Relaxed structures: P-43m Cu3VS4(110) on Fd-3m Si(110)

1 cell of Cu3VS4(110) on 2 of Si(110), with [001] along [001]; the film is strained by +1.7% and +1.7% in the plane and −1.0% along its normal. The learned potential PET-MAD placed the film on the substrate, for up to three pairs of terminations. DFT then relaxed up to 6 Å on each side of the interface, with the rest of the substrate held and the rest of the film rigid, and the same atoms of each slab alone.

The interface (18 Cu, 4 H, 24 S, 48 Si and 6 V atoms), relaxed in r2SCAN+rVV10:
100
Lattice="0 5.431 0 -7.6806 0 0 0 0 60.48" pbc="T T F"
H -7.673 2.223 7.403
H -3.832 2.223 7.403
H -5.749 4.58 7.403
H -1.909 4.58 7.403
Si -5.753 0.02 8.618
Si -1.913 0.02 8.618
Si -7.672 1.355 8.619
Si -3.832 1.355 8.619
Si -7.675 2.723 10.519
Si -3.835 2.723 10.519
Si -5.754 4.077 10.517
Si -1.914 4.077 10.517
Si -5.758 0.004 12.433
Si -1.918 0.004 12.433
Si -7.677 1.359 12.431
Si -3.836 1.359 12.431
Si -3.84 2.716 14.346
Si 0 2.716 14.346
Si -5.76 4.073 14.346
Si -1.92 4.073 14.346
Si -5.76 0 16.266
Si -1.92 0 16.266
Si -3.84 1.358 16.266
Si 0 1.358 16.266
Si -3.84 2.716 18.186
Si 0 2.716 18.186
Si -5.76 4.073 18.186
Si -1.92 4.073 18.186
Si -5.76 0 20.106
Si -1.92 0 20.106
Si -3.84 1.358 20.106
Si 0 1.358 20.106
Si -3.84 2.716 22.027
Si 0 2.716 22.027
Si -5.76 4.073 22.027
Si -1.92 4.073 22.027
Si -5.76 0 23.947
Si -1.92 0 23.947
Si -3.84 1.358 23.947
Si 0 1.358 23.947
Si -1.918 4.052 25.842
Si -7.651 2.727 25.868
Si -3.861 2.71 25.857
Si -5.754 4.107 25.922
Si -1.866 0.023 27.72
Si -3.845 1.329 27.761
Si -7.655 1.404 27.802
Si -5.797 5.397 27.948
Si -3.781 2.982 29.448
Si -1.705 4.113 29.619
Si -5.916 3.884 29.889
Si -0.132 2.368 29.95
Cu -1.355 0.549 31.045
S -3.448 1.488 31.029
S -5.574 4.363 32.25
V -3.786 0.194 32.712
Cu -3.785 2.958 32.785
S -1.959 4.405 32.75
Cu -5.835 0.18 34.388
S -3.933 1.474 34.516
S -0.03 1.462 34.549
Cu -1.986 0.265 34.627
V -7.652 0.161 36.341
Cu -7.631 2.88 36.343
S -5.854 4.322 36.284
S -1.76 4.295 36.383
S -7.631 1.446 38.132
Cu -5.71 0.181 38.207
Cu -1.869 0.184 38.208
S -3.791 1.447 38.285
V -3.791 0.163 40.078
Cu -3.799 2.881 40.078
S -5.59 4.311 40.078
S -1.994 4.31 40.077
Cu -5.709 0.184 41.947
Cu -1.869 0.181 41.946
S -3.79 1.446 41.871
S -7.631 1.447 42.024
V -7.631 0.163 43.817
Cu -7.639 2.881 43.817
S -5.835 4.31 43.816
S -1.75 4.311 43.817
S -7.631 1.446 45.61
Cu -5.71 0.181 45.685
Cu -1.869 0.184 45.686
S -3.791 1.447 45.763
V -3.791 0.163 47.556
Cu -3.799 2.881 47.556
S -5.59 4.311 47.556
S -1.994 4.31 47.555
S -3.792 1.445 49.349
Cu -1.885 0.145 49.448
Cu -5.729 0.211 49.413
S -7.665 1.436 49.514
S -5.779 4.279 51.244
V -7.651 0.159 51.317
Cu -7.61 2.877 51.3
S -1.707 4.333 51.35
Cu -5.654 0.408 52.759
S -7.52 1.468 53.106

The strained slab of P-43m Cu3VS4(110) alone (18 Cu, 24 S and 6 V atoms), relaxed in r2SCAN+rVV10:
48
Lattice="0 5.431 0 -7.6806 0 0 0 0 35.84" pbc="T T F"
S -3.65 1.481 6.779
Cu -1.841 0.317 7.026
S -5.51 4.33 8.517
V -3.768 0.169 8.568
Cu -3.739 2.883 8.585
S -1.908 4.294 8.64
Cu -5.695 0.141 10.411
S -3.793 1.441 10.376
Cu -1.869 0.211 10.478
S -7.604 1.437 10.518
V -7.6 0.157 12.313
Cu -7.603 2.872 12.31
S -5.81 4.304 12.309
S -1.718 4.308 12.32
S -7.602 1.443 14.105
Cu -5.681 0.177 14.179
Cu -1.841 0.18 14.181
S -3.763 1.443 14.258
S -1.966 4.306 16.049
V -3.762 0.159 16.051
Cu -3.77 2.877 16.051
S -5.562 4.307 16.051
S -3.762 1.443 17.844
Cu -5.681 0.18 17.92
Cu -1.841 0.177 17.919
S -7.603 1.443 17.997
V -7.603 0.159 19.79
Cu -7.611 2.877 19.79
S -5.806 4.306 19.789
S -1.722 4.307 19.79
S -7.602 1.443 21.583
Cu -5.681 0.177 21.657
Cu -1.841 0.18 21.659
S -3.763 1.443 21.736
V -3.762 0.159 23.529
Cu -3.77 2.877 23.529
S -5.562 4.307 23.529
S -1.966 4.306 23.528
S -3.763 1.441 25.322
Cu -1.857 0.141 25.421
Cu -5.7 0.207 25.386
S -7.637 1.432 25.487
S -5.751 4.275 27.217
V -7.622 0.155 27.29
Cu -7.582 2.873 27.273
S -1.679 4.329 27.323
Cu -5.625 0.404 28.732
S -7.492 1.464 29.079
